Relaxed crystal structures

CuGe2P3 (Cc), relaxed in r2SCAN:
{"group": "Cc", "cell": {"a": 6.535, "b": 11.348, "c": 6.549, "beta": 109.2}, "sites": [["Cu", "4a", 0, 0.0843, 0], ["Ge", "4a", 0.0035, 0.2477, 0.4945], ["Ge", "4a", 0.4824, 0.0823, 0.493], ["P", "4a", 0.1103, 0.078, 0.3638], ["P", "4a", 0.1195, 0.2469, 0.8781], ["P", "4a", 0.1354, 0.4179, 0.3748]]}

TaZn2P3 (Cmc21), relaxed in r2SCAN:
{"group": "Cmc2_1", "cell": {"a": 11.486, "b": 6.807, "c": 6.455}, "sites": [["Ta", "4a", 0, 0.3438, 0], ["Zn", "8b", 0.3283, 0.34, 0.0232], ["P", "4a", 0, 0.3198, 0.3724], ["P", "8b", 0.3355, 0.334, 0.3904]]}

AlB2P3 (Cc), relaxed in r2SCAN:
{"group": "Cc", "cell": {"a": 5.95, "b": 10.374, "c": 5.879, "beta": 108.55}, "sites": [["Al", "4a", 0, 0.084, 0], ["B", "4a", 0.0031, 0.2607, 0.5041], ["B", "4a", 0.498, 0.0839, 0.5046], ["P", "4a", 0.1508, 0.1082, 0.407], ["P", "4a", 0.1397, 0.2694, 0.8693], ["P", "4a", 0.089, 0.4216, 0.3663]]}

LuSc2P3 (P-3m1), relaxed in r2SCAN:
{"group": "P-3m1", "cell": {"a": 3.809, "c": 9.329}, "sites": [["Lu", "1a", 0, 0, 0], ["Sc", "2d", "1/3", "2/3", 0.6631], ["P", "2d", "1/3", "2/3", 0.174], ["P", "1b", 0, 0, 0.5]]}

Ga2AlP3 (Cc), relaxed in r2SCAN:
{"group": "Cc", "cell": {"a": 6.69, "b": 11.586, "c": 6.69, "beta": 109.48}, "sites": [["Al", "4a", 0, 0.0835, 0], ["Ga", "4a", -0.0004, 0.2503, 0.4996], ["Ga", "4a", 0.4996, 0.0833, 0.4997], ["P", "4a", 0.1248, 0.0836, 0.3751], ["P", "4a", 0.1247, 0.2503, 0.8745], ["P", "4a", 0.1246, 0.4167, 0.3746]]}

Ga2AlP3 (Cmc21), relaxed in r2SCAN:
{"group": "Cmc2_1", "cell": {"a": 11.555, "b": 6.671, "c": 6.344}, "sites": [["Al", "4a", 0, 0.3333, 0], ["Ga", "8b", 0.3331, 0.3334, 0.0007], ["P", "4a", 0, 0.3327, 0.3744], ["P", "8b", 0.3331, 0.3337, 0.3745]]}

Ga2AlP3 (P3m1), relaxed in r2SCAN:
{"group": "P3m1", "cell": {"a": 3.863, "c": 9.454}, "sites": [["Al", "1a", 0, 0, 0], ["Ga", "1b", "1/3", "2/3", 0.3342], ["Ga", "1c", "2/3", "1/3", 0.6665], ["P", "1a", 0, 0, 0.2506], ["P", "1b", "1/3", "2/3", 0.5836], ["P", "1c", "2/3", "1/3", 0.917]]}

Ga2AlP3 (P3m1), relaxed in r2SCAN:
{"group": "P3m1", "cell": {"a": 3.863, "c": 18.906}, "sites": [["Al", "1a", 0, 0, 0], ["Al", "1b", "1/3", "2/3", 0.1675], ["Ga", "1c", "2/3", "1/3", 0.3345], ["Ga", "1a", 0, 0, 0.5006], ["Ga", "1b", "1/3", "2/3", 0.6668], ["Ga", "1c", "2/3", "1/3", 0.8331], ["P", "1a", 0, 0, 0.1256], ["P", "1b", "1/3", "2/3", 0.2927], ["P", "1c", "2/3", "1/3", 0.4592], ["P", "1a", 0, 0, 0.6254], ["P", "1b", "1/3", "2/3", 0.7917], ["P", "1c", "2/3", "1/3", 0.9583]]}
